Relaxed structures from a DFT study of an adlayer of CN on Ru(10-15)

They can include metastable forms and reference structures, such as a clean host or a free molecule. Learned potentials proposed many of the starting structures, and made any amorphous part.

A slab (C14N14Ru80), relaxed in rev-vdW-DF2 with the first 40 atoms held:
108
Lattice="12.5651 0 0 -1.1695 10.7792 0 0 0 25" pbc="T T F"
Ru 6.883 0.747 6
Ru 6.591 3.442 6
Ru 6.299 6.136 6
Ru 6.006 8.831 6
Ru 0.308 0.034 6.134
Ru 0.016 2.728 6.134
Ru -0.276 5.423 6.134
Ru -0.569 8.118 6.134
Ru 4.544 1.856 6.803
Ru 4.252 4.551 6.803
Ru 3.96 7.246 6.803
Ru 3.667 9.941 6.803
Ru 10.535 1.143 6.937
Ru 10.242 3.838 6.937
Ru 9.95 6.533 6.937
Ru 9.657 9.227 6.937
Ru 2.498 0.271 7.607
Ru 2.205 2.966 7.607
Ru 1.913 5.661 7.607
Ru 1.621 8.355 7.607
Ru 8.196 2.252 7.741
Ru 7.903 4.947 7.741
Ru 7.611 7.642 7.741
Ru 7.318 10.337 7.741
Ru 0.159 1.381 8.411
Ru -0.134 4.075 8.411
Ru -0.426 6.77 8.411
Ru -0.718 9.465 8.411
Ru 6.149 0.667 8.544
Ru 5.857 3.362 8.544
Ru 5.564 6.057 8.544
Ru 5.272 8.752 8.544
Ru 10.385 2.49 9.214
Ru 10.092 5.185 9.214
Ru 9.8 7.88 9.214
Ru 9.508 10.574 9.214
Ru 3.81 1.777 9.348
Ru 3.518 4.471 9.348
Ru 3.225 7.166 9.348
Ru 2.933 9.861 9.348
Ru 8.291 0.902 9.97
Ru 8.001 3.591 9.967
Ru 7.706 6.292 9.97
Ru 7.416 8.981 9.967
Ru 1.737 0.188 10.149
Ru 1.152 5.578 10.149
Ru 1.449 2.884 10.159
Ru 0.864 8.274 10.159
Ru 5.984 2.012 10.835
Ru 5.694 4.708 10.832
Ru 5.399 7.402 10.835
Ru 5.11 10.098 10.832
Ru 11.977 1.308 10.975
Ru 11.686 3.987 10.976
Ru 11.392 6.697 10.975
Ru 11.101 9.377 10.976
Ru 3.951 0.429 11.592
Ru 3.651 3.122 11.591
Ru 3.366 5.818 11.591
Ru 3.066 8.512 11.591
Ru 9.631 2.408 11.686
Ru 9.317 5.1 11.68
Ru 9.046 7.797 11.687
Ru 8.732 10.489 11.679
Ru 1.508 1.554 12.483
Ru 1.221 4.196 12.483
Ru 0.923 6.944 12.482
Ru 0.636 9.586 12.483
Ru 7.699 0.834 12.716
Ru 7.404 3.529 12.709
Ru 7.114 6.224 12.717
Ru 6.819 8.919 12.709
C 9.666 1.032 13.239
C 9.366 3.758 13.24
C 9.081 6.421 13.24
C 8.782 9.147 13.241
Ru 11.716 2.635 13.287
Ru 11.478 5.332 13.293
Ru 11.131 8.025 13.287
Ru 10.892 10.722 13.292
N 2.713 0.295 13.432
Ru 5.19 1.938 13.434
Ru 4.9 4.609 13.435
N 2.129 5.685 13.43
Ru 4.605 7.328 13.434
Ru 4.315 10 13.435
N 1.74 8.369 13.65
N 2.323 2.979 13.653
C 3.963 0.43 13.783
C 3.61 3.119 13.774
C 3.379 5.82 13.783
C 3.027 8.508 13.774
N 10.6 1.177 14.131
N 10.309 3.817 14.133
N 10.016 6.566 14.132
N 9.724 9.207 14.134
C 7.145 2.136 14.246
C 6.852 4.835 14.247
C 6.561 7.526 14.246
C 6.268 10.224 14.247
C 0.426 0.04 15.076
C -0.159 5.43 15.076
N 6.499 2.074 15.285
N 6.208 4.756 15.286
N 5.914 7.464 15.285
N 5.623 10.146 15.286
N 0.99 0.097 16.101
N 0.406 5.489 16.101

A slab (C14N14Ru80), relaxed in rev-vdW-DF2 with the first 40 atoms held:
108
Lattice="12.5651 0 0 -1.1695 10.7792 0 0 0 25" pbc="T T F"
Ru 6.883 0.747 6
Ru 6.591 3.442 6
Ru 6.299 6.136 6
Ru 6.006 8.831 6
Ru 0.308 0.034 6.134
Ru 0.016 2.728 6.134
Ru -0.276 5.423 6.134
Ru -0.569 8.118 6.134
Ru 4.544 1.856 6.803
Ru 4.252 4.551 6.803
Ru 3.96 7.246 6.803
Ru 3.667 9.941 6.803
Ru 10.535 1.143 6.937
Ru 10.242 3.838 6.937
Ru 9.95 6.533 6.937
Ru 9.657 9.227 6.937
Ru 2.498 0.271 7.607
Ru 2.205 2.966 7.607
Ru 1.913 5.661 7.607
Ru 1.621 8.355 7.607
Ru 8.196 2.252 7.741
Ru 7.903 4.947 7.741
Ru 7.611 7.642 7.741
Ru 7.318 10.337 7.741
Ru 0.159 1.381 8.411
Ru -0.134 4.075 8.411
Ru -0.426 6.77 8.411
Ru -0.718 9.465 8.411
Ru 6.149 0.667 8.544
Ru 5.857 3.362 8.544
Ru 5.564 6.057 8.544
Ru 5.272 8.752 8.544
Ru 10.385 2.49 9.214
Ru 10.092 5.185 9.214
Ru 9.8 7.88 9.214
Ru 9.508 10.574 9.214
Ru 3.81 1.777 9.348
Ru 3.518 4.471 9.348
Ru 3.225 7.166 9.348
Ru 2.933 9.861 9.348
Ru 8.291 0.898 9.968
Ru 8.004 3.593 9.967
Ru 7.71 6.294 9.968
Ru 7.42 8.982 9.968
Ru 1.741 0.185 10.143
Ru 1.446 2.885 10.145
Ru 1.151 5.583 10.141
Ru 0.864 8.272 10.152
Ru 5.987 2.014 10.843
Ru 5.699 4.712 10.835
Ru 5.403 7.402 10.827
Ru 5.11 10.093 10.834
Ru 11.957 1.299 10.948
Ru 11.675 3.976 10.972
Ru 11.401 6.694 10.969
Ru 11.102 9.392 10.981
Ru 3.967 0.433 11.585
Ru 3.676 3.119 11.586
Ru 3.364 5.822 11.587
Ru 3.061 8.512 11.585
Ru 9.631 2.417 11.685
Ru 9.317 5.101 11.682
Ru 9.046 7.788 11.685
Ru 8.751 10.487 11.681
Ru 1.528 1.53 12.546
Ru 1.223 4.238 12.461
Ru 0.939 6.937 12.497
Ru 0.653 9.578 12.497
Ru 7.681 0.84 12.692
Ru 7.411 3.525 12.705
Ru 7.116 6.218 12.72
Ru 6.811 8.922 12.712
C 9.609 1.036 13.221
C 9.366 3.76 13.236
C 9.082 6.426 13.239
C 8.751 9.125 13.229
Ru 11.705 2.657 13.343
Ru 11.477 5.335 13.309
Ru 11.144 8.014 13.273
Ru 10.843 10.705 13.31
C 2.803 0.273 13.383
C 2.495 3.036 13.386
Ru 4.623 7.332 13.43
Ru 4.333 9.995 13.442
Ru 5.231 1.93 13.482
Ru 4.941 4.636 13.453
N 2.145 5.674 13.468
N 1.758 8.379 13.664
C 3.4 5.845 13.772
C 3.05 8.486 13.762
N 3.983 0.406 13.899
N 3.688 3.158 13.877
N 10.554 1.133 14.105
N 10.296 3.825 14.148
N 10.012 6.58 14.136
N 9.739 9.226 14.084
C 7.174 2.143 14.229
C 6.274 10.201 14.239
C 6.877 4.856 14.251
C 6.568 7.527 14.256
C 0.713 1.43 14.416
C -0.172 5.501 15.093
N 6.52 2.064 15.273
N 6.229 4.755 15.29
N 5.932 7.468 15.3
N 5.633 10.162 15.285
N 0.611 1.357 15.601
N 0.377 5.64 16.118

A slab (C14N14Ru80), relaxed in rev-vdW-DF2 with the first 40 atoms held:
108
Lattice="12.5651 0 0 -1.1695 10.7792 0 0 0 25" pbc="T T F"
Ru 6.883 0.747 6
Ru 6.591 3.442 6
Ru 6.299 6.136 6
Ru 6.006 8.831 6
Ru 0.308 0.034 6.134
Ru 0.016 2.728 6.134
Ru -0.276 5.423 6.134
Ru -0.569 8.118 6.134
Ru 4.544 1.856 6.803
Ru 4.252 4.551 6.803
Ru 3.96 7.246 6.803
Ru 3.667 9.941 6.803
Ru 10.535 1.143 6.937
Ru 10.242 3.838 6.937
Ru 9.95 6.533 6.937
Ru 9.657 9.227 6.937
Ru 2.498 0.271 7.607
Ru 2.205 2.966 7.607
Ru 1.913 5.661 7.607
Ru 1.621 8.355 7.607
Ru 8.196 2.252 7.741
Ru 7.903 4.947 7.741
Ru 7.611 7.642 7.741
Ru 7.318 10.337 7.741
Ru 0.159 1.381 8.411
Ru -0.134 4.075 8.411
Ru -0.426 6.77 8.411
Ru -0.718 9.465 8.411
Ru 6.149 0.667 8.544
Ru 5.857 3.362 8.544
Ru 5.564 6.057 8.544
Ru 5.272 8.752 8.544
Ru 10.385 2.49 9.214
Ru 10.092 5.185 9.214
Ru 9.8 7.88 9.214
Ru 9.508 10.574 9.214
Ru 3.81 1.777 9.348
Ru 3.518 4.471 9.348
Ru 3.225 7.166 9.348
Ru 2.933 9.861 9.348
Ru 8.295 0.904 9.973
Ru 8.001 3.592 9.966
Ru 7.711 6.291 9.966
Ru 7.415 8.985 9.959
Ru 1.154 5.577 10.149
Ru 1.735 0.192 10.151
Ru 1.447 2.883 10.159
Ru 0.86 8.269 10.152
Ru 5.984 2.011 10.834
Ru 5.693 4.709 10.831
Ru 5.4 7.397 10.831
Ru 5.106 10.106 10.832
Ru 11.984 1.306 10.996
Ru 11.687 3.991 10.978
Ru 11.385 6.686 10.974
Ru 11.091 9.374 10.98
Ru 3.945 0.432 11.592
Ru 3.649 3.122 11.591
Ru 3.368 5.816 11.59
Ru 3.07 8.512 11.593
Ru 9.632 2.417 11.686
Ru 9.319 5.108 11.685
Ru 9.035 7.784 11.68
Ru 8.749 10.496 11.679
Ru 1.508 1.552 12.496
Ru 1.219 4.202 12.489
Ru 0.919 6.929 12.467
Ru 0.632 9.604 12.455
Ru 7.708 0.841 12.721
Ru 7.4 3.532 12.707
Ru 7.127 6.223 12.719
Ru 6.793 8.915 12.678
C 9.667 1.048 13.243
C 9.354 3.76 13.244
C 8.728 9.129 13.203
Ru 11.721 2.672 13.28
Ru 11.477 5.325 13.315
C 9.12 6.437 13.252
Ru 10.868 10.675 13.301
Ru 5.186 1.939 13.433
Ru 4.9 4.609 13.434
N 2.125 5.689 13.444
Ru 4.625 7.319 13.436
Ru 11.151 8.081 13.352
Ru 4.327 10.015 13.436
N 2.693 0.296 13.474
N 1.812 8.372 13.515
N 2.321 2.984 13.656
C 3.952 0.431 13.781
C 3.609 3.121 13.774
C 3.379 5.821 13.78
C 3.077 8.513 13.778
N 10.65 1.171 14.094
N 10.288 3.809 14.146
C 7.142 2.139 14.247
C 6.852 4.836 14.249
N 10.03 6.561 14.166
C 6.576 7.52 14.239
N 9.59 9.262 14.153
C 6.277 10.235 14.238
C -0.635 9.183 14.883
C -0.147 5.34 15.095
N 6.5 2.078 15.289
N 6.208 4.757 15.288
N 5.934 7.469 15.281
N 5.635 10.146 15.278
N -0.56 10.208 15.479
N 0.427 5.303 16.114

A slab (C14N14Ru80), relaxed in rev-vdW-DF2 with the first 40 atoms held:
108
Lattice="12.5651 0 0 -1.1695 10.7792 0 0 0 25" pbc="T T F"
Ru 6.883 0.747 6
Ru 6.591 3.442 6
Ru 6.299 6.136 6
Ru 6.006 8.831 6
Ru 0.308 0.034 6.134
Ru 0.016 2.728 6.134
Ru -0.276 5.423 6.134
Ru -0.569 8.118 6.134
Ru 4.544 1.856 6.803
Ru 4.252 4.551 6.803
Ru 3.96 7.246 6.803
Ru 3.667 9.941 6.803
Ru 10.535 1.143 6.937
Ru 10.242 3.838 6.937
Ru 9.95 6.533 6.937
Ru 9.657 9.227 6.937
Ru 2.498 0.271 7.607
Ru 2.205 2.966 7.607
Ru 1.913 5.661 7.607
Ru 1.621 8.355 7.607
Ru 8.196 2.252 7.741
Ru 7.903 4.947 7.741
Ru 7.611 7.642 7.741
Ru 7.318 10.337 7.741
Ru 0.159 1.381 8.411
Ru -0.134 4.075 8.411
Ru -0.426 6.77 8.411
Ru -0.718 9.465 8.411
Ru 6.149 0.667 8.544
Ru 5.857 3.362 8.544
Ru 5.564 6.057 8.544
Ru 5.272 8.752 8.544
Ru 10.385 2.49 9.214
Ru 10.092 5.185 9.214
Ru 9.8 7.88 9.214
Ru 9.508 10.574 9.214
Ru 3.81 1.777 9.348
Ru 3.518 4.471 9.348
Ru 3.225 7.166 9.348
Ru 2.933 9.861 9.348
Ru 8.297 0.902 9.964
Ru 8.001 3.592 9.969
Ru 7.711 6.29 9.969
Ru 7.42 8.984 9.968
Ru 1.739 0.189 10.132
Ru 1.447 2.882 10.148
Ru 1.157 5.576 10.13
Ru 0.859 8.277 10.152
Ru 5.989 2.008 10.834
Ru 5.697 4.71 10.84
Ru 5.407 7.403 10.838
Ru 5.116 10.1 10.828
Ru 11.67 3.992 10.949
Ru 11.968 1.314 10.974
Ru 11.377 6.686 10.969
Ru 11.097 9.373 10.961
Ru 3.948 0.428 11.583
Ru 3.674 3.131 11.586
Ru 3.383 5.814 11.585
Ru 3.078 8.512 11.598
Ru 9.635 2.397 11.686
Ru 9.335 5.101 11.681
Ru 9.044 7.807 11.685
Ru 8.734 10.491 11.683
Ru 1.528 1.508 12.469
Ru 0.934 6.925 12.461
Ru 0.642 9.62 12.47
Ru 1.242 4.225 12.554
Ru 7.695 0.831 12.723
Ru 7.396 3.534 12.693
Ru 7.105 6.225 12.711
Ru 6.833 8.915 12.71
C 9.666 1.032 13.236
C 9.322 3.735 13.225
C 9.043 6.435 13.224
C 8.787 9.146 13.241
Ru 11.715 2.609 13.339
Ru 11.426 5.345 13.311
Ru 11.145 8.035 13.272
Ru 10.896 10.715 13.314
C 2.512 2.962 13.391
C 2.209 5.747 13.398
C 1.846 8.366 13.44
Ru 4.355 10.009 13.444
N 2.734 0.29 13.493
Ru 5.24 1.929 13.451
Ru 4.944 4.621 13.481
Ru 4.653 7.333 13.458
C 3.998 0.427 13.76
N 3.08 8.53 13.827
N 3.698 3.098 13.891
N 3.409 5.837 13.879
N 10.587 1.168 14.148
N 10.264 3.847 14.109
N 10.032 6.552 14.077
N 9.731 9.189 14.136
C 7.176 2.117 14.249
C 6.884 4.835 14.234
C 6.584 7.538 14.244
C 6.288 10.236 14.254
C 0.422 4.145 14.421
C -0.752 10.769 15.104
N 6.531 2.082 15.294
N 6.234 4.764 15.28
N 5.933 7.459 15.286
N 5.64 10.142 15.293
N 0.304 4.177 15.606
N -0.2 10.77 16.137

A slab (C16N16Ru80), relaxed in rev-vdW-DF2 with the first 40 atoms held:
112
Lattice="12.5651 0 0 -1.1695 10.7792 0 0 0 25" pbc="T T F"
Ru 6.883 0.747 6
Ru 6.591 3.442 6
Ru 6.299 6.136 6
Ru 6.006 8.831 6
Ru 0.308 0.034 6.134
Ru 0.016 2.728 6.134
Ru -0.276 5.423 6.134
Ru -0.569 8.118 6.134
Ru 4.544 1.856 6.803
Ru 4.252 4.551 6.803
Ru 3.96 7.246 6.803
Ru 3.667 9.941 6.803
Ru 10.535 1.143 6.937
Ru 10.242 3.838 6.937
Ru 9.95 6.533 6.937
Ru 9.657 9.227 6.937
Ru 2.498 0.271 7.607
Ru 2.205 2.966 7.607
Ru 1.913 5.661 7.607
Ru 1.621 8.355 7.607
Ru 8.196 2.252 7.741
Ru 7.903 4.947 7.741
Ru 7.611 7.642 7.741
Ru 7.318 10.337 7.741
Ru 0.159 1.381 8.411
Ru -0.134 4.075 8.411
Ru -0.426 6.77 8.411
Ru -0.718 9.465 8.411
Ru 6.149 0.667 8.544
Ru 5.857 3.362 8.544
Ru 5.564 6.057 8.544
Ru 5.272 8.752 8.544
Ru 10.385 2.49 9.214
Ru 10.092 5.185 9.214
Ru 9.8 7.88 9.214
Ru 9.508 10.574 9.214
Ru 3.81 1.777 9.348
Ru 3.518 4.471 9.348
Ru 3.225 7.166 9.348
Ru 2.933 9.861 9.348
Ru 8.008 3.599 9.947
Ru 7.716 6.286 9.947
Ru 8.294 0.909 9.984
Ru 7.421 8.977 9.973
Ru 1.445 2.894 10.143
Ru 1.152 5.578 10.129
Ru 0.849 8.267 10.133
Ru 1.721 0.19 10.154
Ru 5.681 4.733 10.826
Ru 5.394 7.375 10.834
Ru 5.118 10.1 10.827
Ru 6.017 2.011 10.865
Ru 11.949 1.308 10.984
Ru 11.671 3.999 10.975
Ru 11.378 6.684 10.967
Ru 11.069 9.372 10.977
Ru 3.4 5.82 11.548
Ru 3.091 8.492 11.533
Ru 3.966 0.433 11.584
Ru 3.71 3.141 11.562
Ru 9.602 2.399 11.686
Ru 9.314 5.1 11.668
Ru 9.003 7.794 11.669
Ru 8.713 10.481 11.682
Ru 1.57 1.552 12.47
Ru 0.67 9.626 12.453
Ru 1.307 4.237 12.608
Ru 0.985 6.925 12.584
Ru 7.307 3.515 12.655
Ru 7.005 6.208 12.693
Ru 6.735 8.9 12.655
Ru 7.671 0.833 12.758
C 9.63 1.051 13.243
C 9.228 3.743 13.211
C 8.93 6.415 13.196
C 8.714 9.099 13.208
Ru 11.706 2.619 13.327
Ru 11.093 8.036 13.32
C 2.018 8.434 13.341
Ru 10.888 10.713 13.316
C 2.782 0.303 13.416
Ru 5.315 1.865 13.39
C 2.679 3.011 13.377
Ru 11.391 5.328 13.361
C 2.392 5.744 13.374
Ru 4.406 10.049 13.393
N 3.239 8.486 13.781
N 3.999 0.423 13.854
N 3.854 3.223 13.883
N 3.55 5.892 13.934
N 10.585 1.165 14.12
N 10.21 3.847 14.062
N 9.912 6.516 14.051
N 9.66 9.207 14.098
C 6.245 10.316 14.266
C 0.507 3.96 14.447
C 0.147 6.99 14.435
C 6.667 3.265 14.469
C 6.569 6.213 14.545
Ru 4.673 7.359 14.584
Ru 4.918 4.709 14.716
N 5.981 9.171 14.733
C 0.469 0.017 15.066
N 6.144 2.988 15.536
N 0.246 3.593 15.551
N -0.118 7.226 15.572
N 6.224 6.214 15.735
N 1.069 0.065 16.072
C 3.783 7.672 16.295
C 3.882 4.501 16.362
N 3.185 4.338 17.288
N 3.224 7.975 17.278

A slab (C16N16Ru80), relaxed in rev-vdW-DF2 with the first 40 atoms held:
112
Lattice="12.5651 0 0 -1.1695 10.7792 0 0 0 25" pbc="T T F"
Ru 6.883 0.747 6
Ru 6.591 3.442 6
Ru 6.299 6.136 6
Ru 6.006 8.831 6
Ru 0.308 0.034 6.134
Ru 0.016 2.728 6.134
Ru -0.276 5.423 6.134
Ru -0.569 8.118 6.134
Ru 4.544 1.856 6.803
Ru 4.252 4.551 6.803
Ru 3.96 7.246 6.803
Ru 3.667 9.941 6.803
Ru 10.535 1.143 6.937
Ru 10.242 3.838 6.937
Ru 9.95 6.533 6.937
Ru 9.657 9.227 6.937
Ru 2.498 0.271 7.607
Ru 2.205 2.966 7.607
Ru 1.913 5.661 7.607
Ru 1.621 8.355 7.607
Ru 8.196 2.252 7.741
Ru 7.903 4.947 7.741
Ru 7.611 7.642 7.741
Ru 7.318 10.337 7.741
Ru 0.159 1.381 8.411
Ru -0.134 4.075 8.411
Ru -0.426 6.77 8.411
Ru -0.718 9.465 8.411
Ru 6.149 0.667 8.544
Ru 5.857 3.362 8.544
Ru 5.564 6.057 8.544
Ru 5.272 8.752 8.544
Ru 10.385 2.49 9.214
Ru 10.092 5.185 9.214
Ru 9.8 7.88 9.214
Ru 9.508 10.574 9.214
Ru 3.81 1.777 9.348
Ru 3.518 4.471 9.348
Ru 3.225 7.166 9.348
Ru 2.933 9.861 9.348
Ru 7.718 6.287 9.939
Ru 8.295 0.901 9.997
Ru 8.004 3.597 9.982
Ru 7.421 8.98 9.981
Ru 1.729 0.184 10.149
Ru 1.443 2.895 10.136
Ru 1.155 5.577 10.128
Ru 0.856 8.268 10.14
Ru 5.997 2.005 10.832
Ru 5.672 4.731 10.825
Ru 5.387 7.375 10.827
Ru 5.122 10.105 10.834
Ru 11.952 1.307 10.985
Ru 11.673 3.998 10.97
Ru 11.385 6.684 10.964
Ru 11.082 9.373 10.975
Ru 3.69 3.147 11.541
Ru 3.396 5.822 11.548
Ru 3.107 8.494 11.544
Ru 3.977 0.429 11.578
Ru 9.623 2.389 11.695
Ru 9.324 5.108 11.663
Ru 9.02 7.795 11.662
Ru 8.724 10.496 11.699
Ru 1.571 1.536 12.453
Ru 0.688 9.618 12.464
Ru 7.326 3.532 12.608
Ru 1.298 4.24 12.603
Ru 1.006 6.918 12.591
Ru 6.757 8.902 12.615
Ru 7.008 6.212 12.658
Ru 7.778 0.841 12.992
C 9.272 3.765 13.184
C 8.931 6.422 13.192
C 8.739 9.098 13.201
C 9.762 1.042 13.308
Ru 11.731 2.626 13.326
Ru 11.107 8.032 13.316
Ru 10.92 10.702 13.315
C 2.81 0.308 13.398
Ru 5.288 1.938 13.398
C 2.633 2.988 13.354
Ru 11.4 5.335 13.359
C 2.415 5.721 13.389
C 2.036 8.424 13.359
Ru 4.41 10.016 13.399
N 4.034 0.437 13.833
N 3.817 3.199 13.84
N 3.239 8.473 13.842
N 3.536 5.84 14.026
N 9.914 6.52 14.047
N 10.222 3.851 14.071
N 9.675 9.201 14.102
N 10.682 1.166 14.215
C 7.176 2.243 14.276
C 6.322 10.129 14.279
C 0.525 3.958 14.448
C 0.151 6.968 14.435
C 6.577 6.169 14.512
Ru 4.954 4.63 14.633
Ru 4.661 7.325 14.634
N 6.543 3.188 14.794
N 5.909 9.072 14.8
C -0.64 10.723 15.054
N 0.269 3.548 15.537
N -0.104 7.173 15.58
N 6.26 6.135 15.704
N -0.019 10.735 16.049
C 4.139 4.24 16.362
C 3.793 7.534 16.368
N 3.625 3.925 17.365
N 3.238 7.729 17.379

A slab (C20N20Ru80), relaxed in rev-vdW-DF2 with the first 40 atoms held:
120
Lattice="12.5651 0 0 -1.1695 10.7792 0 0 0 25" pbc="T T F"
Ru 6.883 0.747 6
Ru 6.591 3.442 6
Ru 6.299 6.136 6
Ru 6.006 8.831 6
Ru 0.308 0.034 6.134
Ru 0.016 2.728 6.134
Ru -0.276 5.423 6.134
Ru -0.569 8.118 6.134
Ru 4.544 1.856 6.803
Ru 4.252 4.551 6.803
Ru 3.96 7.246 6.803
Ru 3.667 9.941 6.803
Ru 10.535 1.143 6.937
Ru 10.242 3.838 6.937
Ru 9.95 6.533 6.937
Ru 9.657 9.227 6.937
Ru 2.498 0.271 7.607
Ru 2.205 2.966 7.607
Ru 1.913 5.661 7.607
Ru 1.621 8.355 7.607
Ru 8.196 2.252 7.741
Ru 7.903 4.947 7.741
Ru 7.611 7.642 7.741
Ru 7.318 10.337 7.741
Ru 0.159 1.381 8.411
Ru -0.134 4.075 8.411
Ru -0.426 6.77 8.411
Ru -0.718 9.465 8.411
Ru 6.149 0.667 8.544
Ru 5.857 3.362 8.544
Ru 5.564 6.057 8.544
Ru 5.272 8.752 8.544
Ru 10.385 2.49 9.214
Ru 10.092 5.185 9.214
Ru 9.8 7.88 9.214
Ru 9.508 10.574 9.214
Ru 3.81 1.777 9.348
Ru 3.518 4.471 9.348
Ru 3.225 7.166 9.348
Ru 2.933 9.861 9.348
Ru 8.297 0.897 9.953
Ru 8.005 3.595 9.954
Ru 7.713 6.292 9.952
Ru 7.42 8.983 9.957
Ru 1.726 0.188 10.138
Ru 1.434 2.882 10.129
Ru 1.14 5.577 10.137
Ru 0.846 8.271 10.121
Ru 5.981 2.012 10.813
Ru 5.688 4.707 10.813
Ru 5.393 7.402 10.813
Ru 5.1 10.094 10.812
Ru 11.937 1.295 10.981
Ru 11.645 3.99 10.981
Ru 11.366 6.68 10.988
Ru 11.071 9.388 10.988
Ru 3.997 0.433 11.544
Ru 3.701 3.128 11.542
Ru 3.412 5.823 11.544
Ru 3.102 8.516 11.544
Ru 9.577 2.398 11.666
Ru 9.286 5.102 11.667
Ru 8.995 7.789 11.667
Ru 8.702 10.486 11.666
Ru 1.609 1.521 12.549
Ru 1.043 6.919 12.534
Ru 0.748 9.633 12.535
Ru 1.312 4.248 12.55
Ru 7.532 0.816 12.71
Ru 7.24 3.513 12.738
Ru 6.949 6.209 12.71
Ru 6.641 8.9 12.76
C 9.452 1.022 13.178
C 9.167 3.72 13.169
C 8.867 6.418 13.181
C 8.571 9.106 13.171
C 2.644 3.013 13.327
C 3.017 0.342 13.365
Ru 11.65 2.627 13.408
Ru 11.358 5.321 13.412
C 2.436 5.702 13.365
Ru 11.063 8.017 13.423
N 2.086 8.406 13.356
Ru 10.771 10.713 13.411
N 3.825 3.141 13.827
N 4.182 0.448 13.925
N 3.597 5.848 13.925
C 3.236 8.53 13.907
N 10.438 1.131 14.04
N 10.15 3.828 14.037
N 9.852 6.522 14.046
N 9.558 9.216 14.037
C 0.696 1.434 14.392
C 0.403 4.138 14.392
C 0.081 6.823 14.381
C -0.212 9.523 14.381
C 7.035 0.783 14.541
C 6.454 6.133 14.54
C 6.859 3.47 14.589
C 6.275 8.86 14.62
Ru 5.213 2.036 14.707
Ru 4.944 4.518 14.706
Ru 4.641 7.429 14.728
Ru 4.372 9.907 14.728
N 0.623 1.427 15.586
N 0.323 4.126 15.585
N 0.116 6.834 15.578
N -0.184 9.517 15.578
N 6.655 0.757 15.722
N 6.077 6.077 15.721
N 6.493 3.43 15.784
N 5.911 8.821 15.818
C 4.155 1.845 16.335
C 3.867 4.478 16.332
C 3.601 7.238 16.369
C 3.314 9.871 16.368
N 3.481 1.708 17.291
N 3.176 4.465 17.287
N 2.955 7.121 17.348
N 2.654 9.848 17.345

A slab (C20N20Ru80), relaxed in rev-vdW-DF2 with the first 40 atoms held:
120
Lattice="12.5651 0 0 -1.1695 10.7792 0 0 0 25" pbc="T T F"
Ru 6.883 0.747 6
Ru 6.591 3.442 6
Ru 6.299 6.136 6
Ru 6.006 8.831 6
Ru 0.308 0.034 6.134
Ru 0.016 2.728 6.134
Ru -0.276 5.423 6.134
Ru -0.569 8.118 6.134
Ru 4.544 1.856 6.803
Ru 4.252 4.551 6.803
Ru 3.96 7.246 6.803
Ru 3.667 9.941 6.803
Ru 10.535 1.143 6.937
Ru 10.242 3.838 6.937
Ru 9.95 6.533 6.937
Ru 9.657 9.227 6.937
Ru 2.498 0.271 7.607
Ru 2.205 2.966 7.607
Ru 1.913 5.661 7.607
Ru 1.621 8.355 7.607
Ru 8.196 2.252 7.741
Ru 7.903 4.947 7.741
Ru 7.611 7.642 7.741
Ru 7.318 10.337 7.741
Ru 0.159 1.381 8.411
Ru -0.134 4.075 8.411
Ru -0.426 6.77 8.411
Ru -0.718 9.465 8.411
Ru 6.149 0.667 8.544
Ru 5.857 3.362 8.544
Ru 5.564 6.057 8.544
Ru 5.272 8.752 8.544
Ru 10.385 2.49 9.214
Ru 10.092 5.185 9.214
Ru 9.8 7.88 9.214
Ru 9.508 10.574 9.214
Ru 3.81 1.777 9.348
Ru 3.518 4.471 9.348
Ru 3.225 7.166 9.348
Ru 2.933 9.861 9.348
Ru 8.299 0.899 9.954
Ru 8.007 3.594 9.952
Ru 7.714 6.289 9.954
Ru 7.422 8.984 9.952
Ru 1.726 0.187 10.13
Ru 1.438 2.883 10.133
Ru 1.142 5.576 10.13
Ru 0.853 8.273 10.132
Ru 5.98 2.011 10.815
Ru 5.688 4.707 10.814
Ru 5.395 7.401 10.814
Ru 5.103 10.097 10.815
Ru 11.94 1.297 10.984
Ru 11.648 3.989 10.983
Ru 11.356 6.687 10.983
Ru 11.064 9.378 10.983
Ru 3.993 0.433 11.54
Ru 3.706 3.128 11.545
Ru 3.409 5.823 11.54
Ru 3.122 8.518 11.545
Ru 9.579 2.404 11.668
Ru 9.288 5.094 11.668
Ru 8.994 7.794 11.668
Ru 8.703 10.484 11.668
Ru 1.611 1.552 12.549
Ru 1.322 4.218 12.547
Ru 1.028 6.942 12.545
Ru 0.737 9.608 12.548
Ru 7.538 0.817 12.744
Ru 7.245 3.511 12.714
Ru 6.952 6.207 12.745
Ru 6.66 8.901 12.714
C 9.465 1.025 13.173
C 9.164 3.72 13.183
C 8.879 6.414 13.174
C 8.58 9.11 13.183
C 2.945 0.319 13.329
C 2.36 5.709 13.329
Ru 11.652 2.627 13.408
C 2.729 3.022 13.364
Ru 11.363 5.322 13.41
Ru 11.068 8.018 13.408
C 2.145 8.412 13.365
Ru 10.778 10.712 13.409
N 4.127 0.447 13.823
N 3.54 5.838 13.828
N 3.899 3.15 13.915
N 3.311 8.538 13.921
N 10.447 1.132 14.042
N 10.151 3.829 14.044
N 9.862 6.522 14.042
N 9.567 9.217 14.044
C 0.7 1.443 14.389
C 0.408 4.131 14.389
C 0.118 6.833 14.385
C -0.175 9.52 14.389
C 6.725 3.456 14.534
C 6.14 8.845 14.533
C 7.16 0.776 14.596
C 6.576 6.166 14.597
Ru 5.244 1.827 14.706
Ru 4.926 4.73 14.709
Ru 4.656 7.215 14.711
Ru 4.342 10.12 14.709
N 0.624 1.427 15.583
N 0.334 4.131 15.583
N 0.048 6.816 15.579
N -0.248 9.515 15.583
N 6.326 3.413 15.716
N 5.742 8.803 15.715
N 6.79 0.737 15.792
N 6.206 6.126 15.792
C 4.155 1.78 16.326
C 3.861 4.542 16.333
C 3.579 7.171 16.338
C 3.282 9.932 16.337
N 3.458 1.764 17.276
N 3.185 4.415 17.29
N 2.895 7.157 17.298
N 2.614 9.796 17.299
